Relaxed structures: Cmcm La3TaO7(001) on F-43m BeTe(100)

3 cells of La3TaO7(001) on 8 of BeTe(100), with [100] along [001]; the film is strained by +1.1% and +0.0% in the plane and −0.3% along its normal. The learned potential PET-MAD placed the film on the substrate, for up to three pairs of terminations. DFT then relaxed up to 6 Å on each side of the interface, with the rest of the substrate held and the rest of the film rigid, and the same atoms of each slab alone.

The interface (56 Be, 45 La, 105 O, 15 Ta and 56 Te atoms), relaxed in r2SCAN+rVV10:
277
Lattice="-7.983 -7.983 0 3.9915 -11.9745 0 0 0 50.4" pbc="T T F"
Te -1.994 -15.766 6.555
Te -1.991 -12.177 6.552
Te -5.985 -11.774 6.555
Te 1.998 -11.774 6.555
Te -5.982 -8.185 6.552
Te 2.001 -8.185 6.552
Te -1.994 -7.783 6.555
Te -1.991 -4.194 6.552
Be -5.907 -13.971 6.798
Be -1.915 -9.979 6.798
Be -5.907 -5.988 6.798
Be -1.915 -1.996 6.798
Be -3.988 -19.947 8.017
Be -3.988 -15.974 8.02
Be 0.003 -15.956 8.017
Be -3.988 -11.964 8.017
Be 0.004 -11.982 8.02
Be -3.988 -7.991 8.02
Be 0.003 -7.973 8.017
Be 0.004 -3.999 8.02
Te -3.977 -17.962 9.476
Te -4.006 -13.968 9.466
Te 0.015 -13.971 9.476
Te -3.977 -9.979 9.476
Te -0.015 -9.976 9.466
Te -4.006 -5.985 9.466
Te 0.015 -5.988 9.476
Te -0.015 -1.993 9.466
Be -1.996 -13.97 10.873
Be -5.987 -9.979 10.873
Be -1.996 -9.979 10.873
Be 1.996 -9.979 10.873
Be -5.987 -5.987 10.873
Be -1.996 -5.987 10.873
Be 1.996 -5.987 10.873
Be -1.996 -1.996 10.873
Te -1.996 -15.966 12.284
Te -5.987 -11.975 12.284
Te -1.996 -11.975 12.284
Te 1.996 -11.975 12.284
Te -5.987 -7.983 12.284
Te -1.996 -7.983 12.284
Te 1.996 -7.983 12.284
Te -1.996 -3.991 12.284
Be -3.991 -15.966 13.695
Be -3.991 -11.975 13.695
Be 0 -11.975 13.695
Be -3.991 -7.983 13.695
Be 0 -7.983 13.695
Be -3.991 -3.991 13.695
Be 0 -3.991 13.695
Be 0 0 13.695
Te -3.991 -17.962 15.106
Te -3.991 -13.97 15.106
Te 0 -13.97 15.106
Te -3.991 -9.979 15.106
Te 0 -9.979 15.106
Te -3.991 -5.987 15.106
Te 0 -5.987 15.106
Te 0 -1.996 15.106
Be -1.996 -13.97 16.517
Be -5.987 -9.979 16.517
Be -1.996 -9.979 16.517
Be 1.996 -9.979 16.517
Be -5.987 -5.987 16.517
Be -1.996 -5.987 16.517
Be 1.996 -5.987 16.517
Be -1.996 -1.996 16.517
Te -1.996 -15.966 17.929
Te -5.987 -11.975 17.929
Te -1.996 -11.975 17.929
Te 1.996 -11.975 17.929
Te -5.987 -7.983 17.929
Te -1.996 -7.983 17.929
Te 1.996 -7.983 17.929
Te -1.996 -3.991 17.929
Be -4.007 -15.951 19.334
Be -4.003 -11.938 19.344
Be 0.005 -11.946 19.334
Be -3.997 -7.981 19.336
Be -3.99 -4.011 19.31
Be 0.013 -4.026 19.347
Be -0.002 -0.018 19.324
Be 0.01 -7.978 19.351
Te -4.028 -17.971 20.708
Te 0.001 -13.986 20.668
Te -4.016 -13.934 20.749
Te -3.966 -5.987 20.738
Te 0.012 -2.029 20.735
Te 0.004 -9.951 20.763
Te -3.994 -9.945 20.774
Te -0.001 -6.006 20.816
Be -2.015 -17.933 22.04
Be -1.973 -13.826 22.073
Be -2.014 -2.085 22.067
Be 1.993 -10.099 22.183
Be -5.993 -9.964 22.169
Be -1.993 -9.876 22.202
Be 2.007 -6.023 22.203
Be -2.006 -6.069 22.251
Te -1.94 -15.858 23.416
Te 1.95 -12.201 23.511
Te -1.881 -11.882 23.464
Te -6.187 -7.857 23.512
Te -5.993 -11.947 23.642
Te -2.192 -4.022 23.627
Te 2.1 -8.095 23.653
Te -2.095 -7.969 23.716
Be -3.797 -16.377 24.78
Be -0.165 -3.673 24.762
Be 0.236 -12.247 25.336
Be -5.292 -7.086 25.569
La 0.054 -8.982 25.995
O -3.528 -16.969 26.148
O -0.565 -13.27 26.24
La 3.45 -11.335 26.242
O 0.991 -11.145 26.24
O -4.326 -6.064 26.158
O -0.255 -3.341 26.24
La -2.978 -12.537 26.312
La -0.838 -15.656 26.406
La -5.937 -10.273 26.432
O -2.105 -10.187 26.37
La -1.876 -5.871 26.401
O 0.14 -6.799 26.503
O -6.198 -7.886 26.575
O -5.083 -12.242 27.075
O -3.126 -14.598 27.665
O -2.862 -3.563 27.74
O 2.651 -13.064 27.831
O 2.403 -8.187 27.941
O -4.335 -9.572 28.046
O -2.393 -7.679 27.958
Ta -3.673 -16.465 28.128
La 1.579 -5.87 28.108
Ta -0.953 -3.041 28.142
Ta -2.355 -9.704 28.175
La 0.234 -12.168 28.302
O -1.657 -16.675 28.435
La -4.895 -7.092 28.385
O -3.947 -18.386 28.466
O -0.38 -9.631 28.468
O -0.738 -4.976 28.468
O -2.361 -11.679 28.558
O -7.109 -10.501 28.59
O -3.929 -16.019 30.074
O -0.566 -13.603 30.066
La -2.93 -13.54 30.106
O -5.143 -12.869 30.129
La -5.16 -10.523 30.142
La 1.538 -9.144 30.098
La -3.84 -3.844 30.139
O -1.409 -2.759 30.081
La -0.236 -0.3 30.073
O 1.521 -11.49 30.171
O -2.676 -9.358 30.161
O -5.887 -8.238 30.212
O 0.796 -6.965 30.172
La -1.51 -6.925 30.172
O -3.706 -6.142 30.225
O -3.632 -18.377 31.785
O -1.664 -16.405 31.788
O -2.301 -11.724 31.785
O -0.334 -9.753 31.788
O -0.971 -5.072 31.785
O 0.997 -3.1 31.788
Ta -3.638 -16.402 32.053
La 0.353 -12.41 32.053
Ta -2.307 -9.75 32.053
La -4.969 -7.088 32.053
La 1.684 -5.757 32.053
Ta -0.977 -3.097 32.053
O -3.65 -14.426 32.317
O -4.28 -9.746 32.32
O 2.372 -8.415 32.32
O -2.32 -7.774 32.317
O -2.95 -3.093 32.32
O -0.989 -1.121 32.317
O -3.291 -16.75 33.984
La -0.756 -15.653 33.984
O -0.82 -13.311 33.986
O -5.401 -12.566 33.983
La -3.058 -12.63 33.984
La 3.595 -11.3 33.984
O 1.252 -11.235 33.983
La -6.078 -10.331 33.984
O -1.96 -10.098 33.984
La 0.574 -9 33.984
O -6.142 -7.989 33.986
O 0.51 -6.658 33.986
La -1.727 -5.978 33.984
O -4.07 -5.913 33.983
O -0.63 -3.445 33.984
O -4.281 -9.746 35.649
O 2.372 -8.415 35.649
O -2.95 -3.093 35.649
O -3.648 -14.427 35.65
O -2.317 -7.774 35.65
O -0.987 -1.122 35.65
Ta -3.638 -16.403 35.915
La 0.353 -12.411 35.915
Ta -2.307 -9.75 35.915
La -4.969 -7.088 35.915
La 1.683 -5.758 35.915
Ta -0.977 -3.098 35.915
O -3.627 -18.377 36.18
O -1.666 -16.403 36.183
O -2.297 -11.725 36.18
O -0.335 -9.75 36.183
O -0.966 -5.072 36.18
O 0.995 -3.098 36.183
O -3.987 -16.057 37.847
La 0.136 -15.82 37.849
O -0.546 -13.584 37.85
La -2.889 -13.523 37.845
O -5.124 -12.84 37.844
La 3.763 -12.192 37.845
O 1.529 -11.51 37.844
La -5.186 -10.498 37.849
O -2.656 -9.404 37.847
La 1.467 -9.167 37.849
O -5.868 -8.262 37.85
La -1.559 -6.87 37.845
O 0.784 -6.932 37.85
O -3.793 -6.188 37.844
O -1.326 -2.752 37.847
O -3.646 -18.392 39.507
O -1.651 -16.409 39.535
O -2.316 -11.74 39.507
O -0.321 -9.757 39.535
O -0.985 -5.087 39.507
O 1.01 -3.104 39.535
Ta -3.609 -16.434 39.724
Ta -2.279 -9.782 39.724
Ta -0.948 -3.129 39.724
La 0.404 -12.456 39.776
La -4.918 -7.134 39.776
La 1.734 -5.803 39.776
O -3.644 -14.443 40.032
O -4.279 -9.723 40.019
O 2.373 -8.393 40.019
O -2.313 -7.79 40.032
O -2.949 -3.071 40.019
O -0.983 -1.138 40.032
O -3.344 -16.785 41.662
O -2.013 -10.132 41.662
O -0.683 -3.48 41.662
O -0.729 -13.301 41.79
O -5.38 -12.634 41.778
O 1.273 -11.303 41.778
O -6.051 -7.979 41.79
O 0.602 -6.648 41.79
O -4.049 -5.981 41.778
La -0.607 -15.683 41.87
La -3.009 -12.77 41.863
La 3.643 -11.439 41.863
La -5.929 -10.361 41.87
La 0.724 -9.03 41.87
La -1.679 -6.117 41.863
O -3.809 -14.403 43.428
O 2.843 -13.073 43.428
O -2.479 -7.751 43.428
Ta -3.637 -16.423 43.465
O 0.999 -14.876 43.454
Ta -2.306 -9.77 43.465
O -4.323 -9.554 43.454
O 2.329 -8.223 43.454
Ta -0.976 -3.118 43.465
La 0.515 -12.543 43.566
La -4.807 -7.221 43.566
La 1.846 -5.89 43.566
O -1.776 -16.358 43.848
O -0.446 -9.706 43.848
O 0.885 -3.053 43.848
O -3.735 -18.269 43.888
O -2.405 -11.617 43.888
O -1.074 -4.964 43.888

The strained slab of Cmcm La3TaO7(001) alone (45 La, 105 O and 15 Ta atoms), relaxed in r2SCAN+rVV10:
165
Lattice="-7.983 -7.983 0 3.9915 -11.9745 0 0 0 30.72" pbc="T T F"
O -3.24 -16.806 6.586
O -0.991 -13.476 6.608
O -5.241 -12.403 6.608
O 1.412 -11.072 6.611
O -1.91 -10.152 6.585
O -6.313 -8.155 6.61
O 0.34 -6.823 6.612
O -3.912 -5.75 6.61
O -0.582 -3.502 6.585
La -0.97 -15.742 6.685
La -2.973 -12.421 6.688
La 3.679 -11.092 6.688
La -6.293 -10.422 6.685
La 0.361 -9.089 6.685
La -1.644 -5.77 6.69
O -3.7 -14.373 8.133
O -4.341 -9.695 8.132
O 2.312 -8.363 8.132
O -2.371 -7.721 8.133
O -3.012 -3.038 8.132
O -1.038 -1.069 8.133
La 0.465 -12.528 8.345
La -4.856 -7.207 8.345
La 1.798 -5.875 8.345
Ta -3.69 -16.355 8.408
Ta -2.36 -9.703 8.408
Ta -1.03 -3.05 8.408
O -3.788 -18.311 8.8
O -1.733 -16.255 8.798
O -2.456 -11.66 8.8
O -0.403 -9.602 8.798
O -1.136 -5.005 8.803
O 0.928 -2.955 8.797
O -0.544 -13.583 10.335
O -5.133 -12.848 10.334
O 1.518 -11.517 10.333
O -5.867 -8.261 10.334
O 0.786 -6.929 10.334
O -3.804 -6.196 10.334
O -4.043 -16.002 10.373
La -2.885 -13.554 10.385
La -5.161 -10.507 10.386
O -2.713 -9.35 10.373
La 1.491 -9.176 10.385
La -1.556 -6.901 10.385
La -3.83 -3.855 10.385
O -1.381 -2.696 10.373
La -0.225 -0.248 10.385
O -3.653 -18.36 12.019
O -1.686 -16.389 12.021
O -2.323 -11.708 12.019
O -0.355 -9.737 12.021
O -0.992 -5.056 12.019
O 0.975 -3.084 12.021
Ta -3.659 -16.386 12.287
La 0.332 -12.394 12.287
Ta -2.329 -9.733 12.287
La -4.99 -7.072 12.287
La 1.662 -5.741 12.287
Ta -0.998 -3.081 12.287
O -3.672 -14.41 12.551
O -4.302 -9.73 12.554
O 2.351 -8.399 12.554
O -2.341 -7.758 12.551
O -2.971 -3.077 12.554
O -1.011 -1.105 12.551
O -3.312 -16.734 14.218
La -0.778 -15.637 14.218
O -0.842 -13.295 14.22
La -3.079 -12.614 14.218
O -5.422 -12.55 14.217
La 3.573 -11.284 14.218
O 1.23 -11.219 14.217
La -6.1 -10.315 14.218
O -1.982 -10.082 14.218
La 0.553 -8.984 14.218
O -6.164 -7.973 14.22
O 0.489 -6.642 14.22
La -1.749 -5.962 14.218
O -4.092 -5.897 14.217
O -0.651 -3.429 14.218
O -3.67 -14.411 15.884
O -4.302 -9.73 15.883
O 2.35 -8.399 15.883
O -2.339 -7.758 15.884
O -2.972 -3.077 15.883
O -1.008 -1.106 15.884
Ta -3.659 -16.387 16.149
La 0.331 -12.394 16.149
Ta -2.329 -9.734 16.149
La -4.991 -7.072 16.149
La 1.662 -5.742 16.149
Ta -0.998 -3.082 16.149
O -3.649 -18.361 16.414
O -1.687 -16.387 16.417
O -2.318 -11.709 16.414
O -0.357 -9.734 16.417
O -0.988 -5.056 16.414
O 0.974 -3.082 16.417
O -4.008 -16.041 18.081
La 0.115 -15.804 18.083
O -0.568 -13.568 18.084
La -2.911 -13.507 18.079
O -5.145 -12.824 18.078
La 3.742 -12.176 18.079
O 1.507 -11.493 18.078
La -5.207 -10.482 18.083
O -2.678 -9.388 18.081
La 1.445 -9.151 18.083
O -5.89 -8.246 18.084
La -1.58 -6.854 18.079
O 0.763 -6.915 18.084
O -3.815 -6.171 18.078
O -1.347 -2.736 18.081
O -3.667 -18.376 19.741
O -2.337 -11.724 19.741
O -1.006 -5.071 19.741
O -1.673 -16.393 19.769
O -0.342 -9.741 19.769
O 0.988 -3.088 19.769
Ta -3.631 -16.418 19.958
La 0.382 -12.44 20.01
Ta -2.3 -9.765 19.958
La -4.94 -7.118 20.01
La 1.713 -5.787 20.01
Ta -0.97 -3.113 19.958
O -3.665 -14.427 20.265
O -4.301 -9.707 20.253
O 2.352 -8.377 20.253
O -2.335 -7.774 20.265
O -2.97 -3.054 20.253
O -1.004 -1.122 20.265
O -3.365 -16.768 21.896
O -2.035 -10.116 21.896
O -0.704 -3.463 21.896
O -0.75 -13.285 22.023
O -5.401 -12.618 22.012
O 1.251 -11.287 22.012
O -6.072 -7.963 22.023
O 0.58 -6.632 22.023
O -4.071 -5.965 22.012
La -0.628 -15.667 22.104
La -3.031 -12.754 22.097
La 3.622 -11.423 22.097
La -5.95 -10.345 22.104
La 0.702 -9.014 22.104
La -1.7 -6.101 22.097
Ta -3.658 -16.407 23.699
O 0.977 -14.86 23.688
O -3.831 -14.387 23.662
O 2.822 -13.057 23.662
Ta -2.328 -9.754 23.699
O -4.345 -9.538 23.688
O 2.308 -8.207 23.688
O -2.5 -7.735 23.662
Ta -0.997 -3.102 23.699
La 0.494 -12.526 23.8
La -4.828 -7.204 23.8
La 1.824 -5.874 23.8
O -3.757 -18.253 24.122
O -1.798 -16.342 24.082
O -2.426 -11.6 24.122
O -0.467 -9.69 24.082
O -1.096 -4.948 24.122
O 0.863 -3.037 24.082

The interface (56 Be, 45 La, 105 O, 15 Ta and 56 Te atoms), relaxed in r2SCAN+rVV10:
277
Lattice="-7.983 -7.983 0 3.9915 -11.9745 0 0 0 50.4" pbc="T T F"
Te -1.994 -15.766 6.685
Te -1.991 -12.177 6.683
Te -5.985 -11.774 6.685
Te 1.998 -11.774 6.685
Te -5.982 -8.185 6.683
Te 2.001 -8.185 6.683
Te -1.994 -7.783 6.685
Te -1.991 -4.194 6.683
Be -5.907 -13.971 6.928
Be -1.915 -9.979 6.928
Be -5.907 -5.988 6.928
Be -1.915 -1.996 6.928
Be -3.988 -19.947 8.147
Be 0.003 -15.956 8.147
Be -3.988 -11.964 8.147
Be 0.003 -7.973 8.147
Be -3.988 -15.974 8.15
Be 0.004 -11.982 8.15
Be -3.988 -7.991 8.15
Be 0.004 -3.999 8.15
Te -3.977 -17.962 9.606
Te -4.006 -13.968 9.597
Te 0.015 -13.971 9.606
Te -3.977 -9.979 9.606
Te -0.015 -9.976 9.597
Te -4.006 -5.985 9.597
Te 0.015 -5.988 9.606
Te -0.015 -1.993 9.597
Be -1.996 -13.97 11.003
Be -5.987 -9.979 11.003
Be -1.996 -9.979 11.003
Be 1.996 -9.979 11.003
Be -5.987 -5.987 11.003
Be -1.996 -5.987 11.003
Be 1.996 -5.987 11.003
Be -1.996 -1.996 11.003
Te -1.996 -15.966 12.414
Te -5.987 -11.975 12.414
Te -1.996 -11.975 12.414
Te 1.996 -11.975 12.414
Te -5.987 -7.983 12.414
Te -1.996 -7.983 12.414
Te 1.996 -7.983 12.414
Te -1.996 -3.991 12.414
Be -3.991 -15.966 13.825
Be -3.991 -11.975 13.825
Be 0 -11.975 13.825
Be -3.991 -7.983 13.825
Be 0 -7.983 13.825
Be -3.991 -3.991 13.825
Be 0 -3.991 13.825
Be 0 0 13.825
Te -3.991 -17.962 15.237
Te -3.991 -13.97 15.237
Te 0 -13.97 15.237
Te -3.991 -9.979 15.237
Te 0 -9.979 15.237
Te -3.991 -5.987 15.237
Te 0 -5.987 15.237
Te 0 -1.996 15.237
Be -1.996 -13.97 16.648
Be -5.987 -9.979 16.648
Be -1.996 -9.979 16.648
Be 1.996 -9.979 16.648
Be -5.987 -5.987 16.648
Be -1.996 -5.987 16.648
Be 1.996 -5.987 16.648
Be -1.996 -1.996 16.648
Te -1.996 -15.966 18.059
Te -5.987 -11.975 18.059
Te -1.996 -11.975 18.059
Te 1.996 -11.975 18.059
Te -5.987 -7.983 18.059
Te -1.996 -7.983 18.059
Te 1.996 -7.983 18.059
Te -1.996 -3.991 18.059
Be -0.011 -7.99 19.446
Be -3.989 -19.946 19.478
Be -3.972 -15.98 19.451
Be -3.985 -11.963 19.45
Be 0.002 -11.966 19.474
Be -3.987 -7.943 19.474
Be -3.995 -4.007 19.503
Be -0.02 -4.009 19.452
Te -3.946 -13.977 20.8
Te -3.981 -9.935 20.845
Te -0.056 -6.019 20.847
Te -0.013 -2.018 20.841
Te -3.976 -17.945 20.916
Te 0.019 -13.963 20.875
Te -0.034 -9.947 20.883
Te -3.997 -6.006 20.997
Be 2.004 -6.043 22.1
Be -5.988 -10.027 22.202
Be -1.975 -13.892 22.268
Be -2.037 -9.953 22.308
Be 1.975 -9.948 22.274
Be -1.986 -2.017 22.28
Be -2.026 -17.929 22.43
Be -1.967 -6.004 22.404
Te -5.726 -12.095 23.467
Te 2.001 -11.966 23.623
Te 1.782 -7.902 23.61
Te -1.96 -15.812 23.672
Te -2.038 -11.887 23.725
Te -6.215 -8.158 23.752
Te -1.82 -3.991 23.767
Te -2.133 -8.057 24.074
Be 0.006 -11.276 24.746
Be 0.359 -3.933 24.789
Be -4.342 -8.945 24.939
Be -4.946 -15.716 25.631
O 0.215 -10.465 26.001
O -4.802 -9.71 26.163
O 0.785 -3.492 26.163
Ta -1.629 -15.111 26.422
O -3.818 -15.014 26.405
O 0.258 -15.04 26.43
La -4.061 -12.433 26.444
La -3.087 -5.432 26.421
O -1.419 -17.063 26.457
O 1.988 -8.488 26.493
Ta -0.14 -8.388 26.473
La 2.631 -10.975 26.647
Ta -6.933 -9.488 26.606
O -0.314 -6.562 26.703
O -1.801 -13.196 26.779
O -0.821 -1.421 26.761
O -6.867 -7.655 26.938
O -1.78 -9.08 27.148
La -0.952 -11.256 28.203
La 1.411 -14.205 28.348
O -5.355 -13.242 28.269
O -3.877 -6.637 28.344
La 0.383 -4.661 28.304
O -1.962 -4.499 28.296
O -1.609 -15.414 28.412
O 1.337 -11.859 28.386
O -3.298 -11.273 28.37
O -6.455 -10.064 28.356
La -3.843 -8.998 28.371
O 0.351 -8.708 28.417
La -2.181 -17.931 28.496
O -4.528 -17.811 28.568
La -5.253 -15.583 28.575
O -1.443 -13.044 30.039
O -0.169 -6.398 30.026
O -0.789 -1.756 30.047
O -2.144 -8.344 30.088
O -6.742 -7.789 30.092
O -3.553 -14.887 30.183
Ta -1.525 -14.999 30.316
La -4.173 -12.366 30.33
Ta -0.18 -8.401 30.308
La -2.778 -5.739 30.303
La 2.424 -10.984 30.378
Ta -6.806 -9.732 30.356
O 0.458 -15.04 30.486
O -0.206 -10.356 30.543
O 1.167 -3.734 30.54
O -4.823 -9.772 30.563
O -1.522 -16.98 30.654
O 1.784 -8.379 30.697
O -4.317 -18.122 32.26
La -4.379 -15.78 32.265
O -1.849 -14.686 32.263
O -5.061 -13.544 32.266
La -0.752 -12.152 32.261
O 1.591 -12.213 32.266
O -2.986 -11.469 32.26
O -7.171 -9.364 32.263
La -3.048 -9.127 32.265
O -0.519 -8.033 32.263
O -3.731 -6.891 32.266
La -6.074 -6.83 32.261
La 0.579 -5.5 32.261
O -1.656 -4.817 32.26
La -1.718 -2.475 32.265
O -1.494 -17.006 33.927
O 0.473 -15.035 33.929
O -0.164 -10.353 33.927
O -4.849 -9.713 33.929
O 1.803 -8.382 33.929
O 1.167 -3.701 33.927
Ta -1.5 -15.031 34.194
La -4.162 -12.37 34.194
La 2.491 -11.039 34.194
Ta -6.822 -9.709 34.194
Ta -0.17 -8.379 34.194
La -2.831 -5.717 34.194
O -3.473 -15.027 34.462
O -1.513 -13.055 34.459
O -2.143 -8.375 34.462
O -6.835 -7.733 34.459
O -0.182 -6.403 34.459
O -0.812 -1.722 34.462
La -2.251 -17.912 36.126
O -4.594 -17.848 36.125
La -5.271 -15.612 36.126
O -1.154 -15.38 36.126
La 1.381 -14.282 36.126
O -5.335 -13.27 36.128
O 1.317 -11.94 36.128
La -0.92 -11.259 36.126
O -3.263 -11.195 36.125
O -6.476 -10.057 36.126
La -3.941 -8.96 36.126
O 0.177 -8.727 36.126
O -4.005 -6.618 36.128
La 0.41 -4.607 36.126
O -1.933 -4.543 36.125
O -3.474 -15.028 37.791
O -1.511 -13.056 37.792
O -2.143 -8.375 37.791
O -6.833 -7.734 37.792
O -0.18 -6.404 37.792
O -0.813 -1.723 37.791
Ta -1.5 -15.032 38.057
La -4.162 -12.37 38.057
La 2.49 -11.04 38.057
Ta -6.822 -9.71 38.057
Ta -0.17 -8.379 38.057
La -2.832 -5.718 38.057
O -1.49 -17.007 38.322
O 0.472 -15.032 38.325
O -0.159 -10.354 38.322
O -4.85 -9.71 38.325
O 1.802 -8.379 38.325
O 1.171 -3.702 38.322
O -4.306 -18.149 39.998
La -4.346 -15.806 39.954
O -1.888 -14.647 39.962
O -5.036 -13.554 40.002
La -0.725 -12.187 39.951
O 1.617 -12.223 40.002
O -2.975 -11.496 39.998
O -7.21 -9.325 39.962
La -3.015 -9.154 39.954
O -0.558 -7.994 39.962
La -6.047 -6.865 39.951
O -3.705 -6.901 40.002
La 0.605 -5.534 39.951
O -1.645 -4.844 39.998
La -1.685 -2.502 39.954
O -1.638 -16.96 41.541
O 0.429 -14.9 41.538
O -0.308 -10.307 41.541
O -4.893 -9.578 41.538
O 1.759 -8.248 41.538
O 1.022 -3.655 41.541
Ta -1.531 -15.002 41.923
Ta -6.853 -9.68 41.923
Ta -0.2 -8.349 41.923
La -4.023 -12.507 42.002
La 2.63 -11.177 42.002
La -2.692 -5.855 42.002
O -3.51 -14.99 42.203
O -1.538 -13.021 42.204
O -2.179 -8.337 42.203
O -6.86 -7.699 42.204
O -0.208 -6.368 42.204
O -0.849 -1.685 42.203
O -4.411 -17.701 43.71
La -2.139 -17.728 43.66
O -1.095 -15.442 43.745
La 1.192 -14.391 43.656
O -5.481 -13.449 43.709
O 1.171 -12.119 43.709
La -0.808 -11.075 43.66
O -3.08 -11.048 43.71
O -6.417 -10.12 43.745
La -4.13 -9.069 43.656
O 0.236 -8.789 43.745
La 2.523 -7.739 43.656
O -4.151 -6.797 43.709
O -1.75 -4.396 43.71
La 0.522 -4.423 43.66

The strained slab of Cmcm La3TaO7(001) alone (45 La, 105 O and 15 Ta atoms), relaxed in r2SCAN+rVV10:
165
Lattice="-7.983 -7.983 0 3.9915 -11.9745 0 0 0 32" pbc="T T F"
O 0.882 -9.427 7.032
O -1.512 -7.031 6.992
O -1.559 -16.838 7.458
O 0.311 -14.969 7.461
O -4.883 -9.755 7.499
O 1.215 -3.66 7.498
La -3.117 -5.428 7.571
La 2.699 -11.243 7.74
La -4.155 -12.372 7.846
Ta -0.302 -8.242 7.832
Ta -1.601 -14.927 7.876
O -3.57 -14.836 7.871
O -1.69 -12.957 7.872
Ta -6.767 -9.759 7.869
O -6.918 -7.755 7.882
O -0.788 -1.627 7.882
O -1.771 -9.388 8.389
O 0.845 -6.773 8.388
O -3.956 -6.606 9.439
O -1.938 -4.589 9.439
La -2.237 -18 9.521
O -4.598 -17.886 9.486
La 1.473 -14.29 9.522
O 1.359 -11.93 9.485
La -3.799 -8.997 9.522
La 0.453 -4.745 9.52
La -5.259 -15.596 9.567
La -0.931 -11.268 9.566
O -1.223 -15.309 9.655
O -5.239 -13.217 9.682
O -3.31 -11.288 9.683
O -6.479 -10.048 9.679
O 0.29 -8.833 9.714
O -3.464 -15.037 11.318
O -1.488 -13.064 11.316
O -2.144 -8.326 11.298
O -6.885 -7.707 11.298
O -0.219 -6.4 11.297
O -0.837 -1.659 11.3
La -2.768 -5.775 11.518
Ta -1.48 -15.048 11.618
La -4.109 -12.419 11.598
La 2.523 -11.067 11.554
Ta -6.814 -9.713 11.613
Ta -0.139 -8.405 11.552
O -1.477 -17.025 11.773
O 0.497 -15.05 11.774
O -4.864 -9.637 11.823
O 1.096 -3.681 11.82
O -0.21 -10.371 11.855
O 1.826 -8.33 11.857
O -4.316 -18.118 13.495
La -4.378 -15.775 13.499
O -1.848 -14.682 13.498
O -5.06 -13.54 13.5
O 1.592 -12.209 13.5
La -0.751 -12.148 13.496
O -2.985 -11.465 13.495
O -7.17 -9.36 13.498
La -3.048 -9.123 13.499
O -0.518 -8.029 13.498
O -3.73 -6.887 13.5
La -6.073 -6.826 13.496
La 0.58 -5.495 13.496
O -1.655 -4.813 13.495
La -1.717 -2.47 13.499
O -1.493 -17.002 15.162
O 0.474 -15.03 15.164
O -0.163 -10.349 15.162
O -4.848 -9.708 15.164
O 1.804 -8.378 15.164
O 1.168 -3.697 15.162
Ta -1.499 -15.027 15.429
La -4.161 -12.365 15.429
La 2.492 -11.035 15.429
Ta -6.821 -9.705 15.429
Ta -0.169 -8.375 15.429
La -2.83 -5.713 15.429
O -3.472 -15.023 15.696
O -1.512 -13.051 15.694
O -2.142 -8.371 15.696
O -6.834 -7.729 15.694
O -0.181 -6.399 15.694
O -0.811 -1.718 15.696
La -2.25 -17.908 17.36
O -4.593 -17.843 17.36
La -5.27 -15.608 17.36
O -1.153 -15.375 17.36
La 1.382 -14.278 17.36
O -5.334 -13.266 17.362
O 1.318 -11.936 17.362
La -0.919 -11.255 17.36
O -3.262 -11.191 17.36
O -6.475 -10.053 17.36
La -3.94 -8.956 17.36
O 0.178 -8.723 17.36
O -4.004 -6.614 17.362
La 0.411 -4.603 17.36
O -1.932 -4.538 17.36
O -3.473 -15.023 19.026
O -1.51 -13.052 19.026
O -2.142 -8.371 19.026
O -6.832 -7.73 19.026
O -0.179 -6.399 19.026
O -0.812 -1.718 19.026
Ta -1.499 -15.028 19.292
La -4.161 -12.366 19.292
La 2.491 -11.036 19.292
Ta -6.821 -9.706 19.292
Ta -0.169 -8.375 19.292
La -2.831 -5.713 19.292
O -1.489 -17.002 19.556
O 0.473 -15.028 19.559
O -0.158 -10.35 19.556
O -4.849 -9.706 19.559
O 1.803 -8.375 19.559
O 1.172 -3.697 19.556
O -4.305 -18.144 21.232
La -4.345 -15.802 21.188
O -1.887 -14.643 21.197
O -5.035 -13.55 21.236
La -0.724 -12.182 21.185
O 1.618 -12.219 21.236
O -2.974 -11.492 21.232
O -7.209 -9.32 21.197
La -3.014 -9.15 21.188
O -0.557 -7.99 21.197
La -6.046 -6.86 21.185
O -3.704 -6.897 21.236
La 0.606 -5.53 21.185
O -1.644 -4.839 21.232
La -1.684 -2.497 21.188
O -1.637 -16.956 22.776
O 0.43 -14.896 22.773
O -0.307 -10.303 22.776
O -4.892 -9.574 22.773
O 1.76 -8.244 22.773
O 1.024 -3.651 22.776
Ta -1.53 -14.998 23.157
La -4.022 -12.503 23.237
La 2.631 -11.173 23.237
Ta -6.852 -9.675 23.157
Ta -0.199 -8.345 23.157
La -2.691 -5.851 23.237
O -3.509 -14.985 23.438
O -1.537 -13.017 23.438
O -2.178 -8.333 23.438
O -6.859 -7.695 23.438
O -0.207 -6.364 23.438
O -0.848 -1.681 23.438
O -4.41 -17.696 24.945
La -2.138 -17.724 24.895
La 1.193 -14.387 24.89
O -5.48 -13.445 24.943
O 1.172 -12.115 24.943
La -0.807 -11.071 24.895
O -3.079 -11.044 24.945
La -4.129 -9.065 24.89
La 2.524 -7.735 24.89
O -4.15 -6.793 24.943
O -1.749 -4.391 24.945
La 0.523 -4.419 24.895
O -1.094 -15.437 24.98
O -6.416 -10.116 24.98
O 0.237 -8.785 24.98
